Relaxed structures: Cmc21 Ca3Ti2O7(100) on I4/mmm BaO2(001)

1 cell of Ca3Ti2O7(100) on 2 of BaO2(001), with [001] along [110]; the film is strained by −0.7% and −1.4% in the plane and +1.1% along its normal. The learned potential PET-MAD placed the film on the substrate, for up to three pairs of terminations. DFT then relaxed up to 6 Å on each side of the interface, with the rest of the substrate held and the rest of the film rigid, and the same atoms of each slab alone.

The interface (12 Ba, 12 Ca, 52 O and 8 Ti atoms), relaxed in r2SCAN+rVV10:
84
Lattice="3.7904 3.7904 0 -3.7904 3.7904 0 0 0 51.2" pbc="T T F"
O -0.004 3.781 6.604
O -0.004 7.572 6.604
Ba -1.901 5.672 7.363
Ba 1.89 5.672 7.363
O -0.006 3.783 8.098
O -0.006 7.573 8.098
O 1.892 1.897 10.001
O 1.892 5.687 10.001
Ba -0.003 3.784 10.742
Ba -0.003 7.574 10.742
O -1.895 1.895 11.48
O 1.895 1.895 11.48
O 0 0 13.396
O 0 3.79 13.396
Ba -1.895 1.895 14.141
Ba 1.895 1.895 14.141
O 0 0 14.886
O 0 3.79 14.886
O -1.895 1.895 16.802
O 1.895 1.895 16.802
Ba 0 0 17.547
Ba 0 3.79 17.547
O -1.895 1.895 18.292
O 1.895 1.895 18.292
O 0 0 20.209
O 0 3.79 20.209
Ba 1.892 1.898 20.95
Ba -1.891 1.89 20.95
O -3.781 3.784 21.691
O -0.007 3.8 21.691
O -1.863 1.877 23.625
O 1.875 1.931 23.625
Ba -3.762 3.772 24.388
Ba -0.019 3.819 24.386
O 1.84 1.945 25.091
O 1.943 5.632 25.091
O -0.265 3.915 27.106
O 0.123 7.32 27.106
Ca -1.833 2.073 27.326
Ca -1.722 5.746 27.326
O 0.34 1.888 28.827
O 1.884 4.136 28.826
Ti -0.001 0.013 29.019
Ti 0.015 3.791 29.018
O -1.91 3.435 29.286
O -0.362 5.675 29.285
O -0.203 0.299 30.968
O 0.295 3.592 30.969
Ca -2.028 5.538 30.975
Ca 1.756 5.557 30.977
O -1.91 3.461 32.626
O -0.344 5.678 32.626
Ti -3.787 3.789 32.903
Ti 0.013 3.792 32.906
O 0.302 1.89 33.13
O 1.882 4.112 33.125
Ca -1.797 2.051 34.654
Ca -1.748 5.771 34.652
O -0.289 3.95 34.834
O 0.147 7.294 34.831
O 1.606 2.055 36.897
O 2.041 5.4 36.899
Ca 0.098 0.155 37.077
Ca 0.149 3.876 37.078
O -1.592 3.785 38.601
O -0.013 6.007 38.604
Ti -1.892 1.893 38.827
Ti -1.883 5.687 38.826
O -0.014 1.566 39.105
O 1.552 3.783 39.106
Ca -0.135 3.646 40.746
Ca 3.658 3.658 40.744
O -2.097 2.201 40.756
O -1.594 5.489 40.756
O -0.019 1.508 42.436
O 1.499 3.778 42.438
Ti -1.884 1.909 42.715
Ti -1.872 5.695 42.717
O -1.539 3.781 42.926
O -0.015 6.053 42.926
Ca 0.079 0.221 44.398
Ca 0.218 3.86 44.396
O 1.578 2.026 44.594
O 2.022 5.376 44.594

The strained slab of Cmc21 Ca3Ti2O7(100) alone (12 Ca, 28 O and 8 Ti atoms), relaxed in r2SCAN+rVV10:
48
Lattice="3.7904 3.7904 0 -3.7904 3.7904 0 0 0 30.72" pbc="T T F"
O -0.312 3.929 6.626
O 0.133 7.274 6.626
Ca -1.811 2.122 6.823
Ca -1.674 5.771 6.823
O 0.375 1.892 8.297
O 1.886 4.173 8.297
Ti 0.016 0.025 8.506
Ti 0.025 3.81 8.506
O -1.91 3.402 8.787
O -0.396 5.677 8.786
O -0.201 0.308 10.462
O 0.301 3.596 10.463
Ca -2.03 5.542 10.478
Ca 1.756 5.557 10.48
O -1.908 3.465 12.122
O -0.342 5.683 12.122
Ti -3.785 3.793 12.398
Ti 0.015 3.797 12.401
O 0.304 1.895 12.625
O 1.884 4.116 12.62
Ca -1.794 2.055 14.149
Ca -1.746 5.775 14.148
O -0.287 3.955 14.329
O 0.149 7.299 14.326
O 1.608 2.06 16.392
O 2.044 5.404 16.394
Ca 0.101 0.16 16.572
Ca 0.151 3.88 16.573
O -1.59 3.79 18.096
O -0.01 6.011 18.099
Ti -1.89 1.898 18.322
Ti -1.881 5.691 18.321
O -0.012 1.57 18.6
O 1.555 3.788 18.601
Ca -0.132 3.65 20.241
Ca 3.66 3.662 20.239
O -2.094 2.205 20.251
O -1.592 5.493 20.251
O -0.017 1.512 21.931
O 1.501 3.782 21.933
Ti -1.882 1.913 22.211
Ti -1.87 5.699 22.212
O -1.537 3.786 22.421
O -0.013 6.057 22.421
Ca 0.081 0.225 23.893
Ca 0.22 3.864 23.891
O 1.581 2.03 24.089
O 2.024 5.38 24.089
